Computed properties of CaAg2SnTe4 (I-42m)

CaAg2SnTe4 was built from CaAg2SnS4 (I-42m; itself a constructed crystal) by replacing S by Te.

How was it computed?
VASP relaxed the cell in HSE06, with PBE PAW potentials (Ca_sv, Ag, Sn_d, Te_GW), a 450 eV cutoff, Gaussian smearing of 0.02 eV, 25% exact exchange screened at 0.2 1/Å, and energies, forces and stresses corrected to twice the k-points along each axis by r2SCAN's change. A copy was also relaxed with r2SCAN (VASP) and the machine-learned potential PET-OMAD-S.

Computing times, on virtual CPUs of a shared Intel Xeon server
Method | k-points | One run
HSE06 (VASP) | 3×3×3 | 5.8 min on 8 CPUs
r2SCAN (VASP) | 5×5×5 | 3.7 min on 2 CPUs
mBJ (VASP) | 5×5×5 | 5.7 min on 1 CPU
DD-RSH-CAM (VASP) | 3×3×3 | 2.3 min on 16 CPUs
G0W0@r2SCAN (VASP) | 3×3×3 | 35 min on 16 CPUs
evGW0@r2SCAN (VASP) | 2×2×2 | 11 min on 16 CPUs
PET-OMAD-S | n/a | under 1 s on 1 CPU
One run is the wall time to compute the 8-atom cell from scratch, at fixed geometry with those k-points, plus any analysis of its bands, orbitals and charges, which differs between methods. One run of DD-RSH-CAM (VASP) leaves out the run for its permittivity. Semilocal runs correct the energies, forces and stresses of HSE06 (VASP) for a coarse k-mesh, and a single run's time leaves them out.

Spin-orbit coupling is left out of the properties listed below, though the crystal holds Te. The HSE06 k-mesh is coarse, which can put its gap about 0.05 eV off.

Where are the atoms?
Tetragonal, I-42m (No. 121), with a = 6.815 Å, c = 12.460 Å
Te 8i (0.272, 0.272, 0.1339)
Ca 2a (0, 0, 0)
Ag 4d (0, 1/2, 1/4)
Sn 2b (0, 0, 1/2)

What does the calculation predict?
Property | HSE06 | r2SCAN | PET-OMAD-S
Band gap (eV) | 1.42 | 0.93 | n/a
Formation energy (eV/atom) | −0.571 | −0.533 | −0.377
Volume per atom (Å³) | 36.17 | 35.97 | 34.71
Bulk modulus (GPa) | n/a | n/a | 33
Harmonic-mean electron mass (m_e) | 0.195 | 0.186 | n/a

In HSE06 the gap is direct; the conduction edge is mainly Te p, Te s and Sn s. The self-consistent evGW0@r2SCAN in the program VASP gives a band gap of 1.56 eV. mBJ in the program VASP disagrees on the harmonic-mean electron mass, giving 0.351 m_e. PBEsol in the program VASP disagrees on the band gap, giving 0.54 eV.

What is known of its stability?
At 0 K, PET-OMAD-S finds a vibration that is very soft or unstable.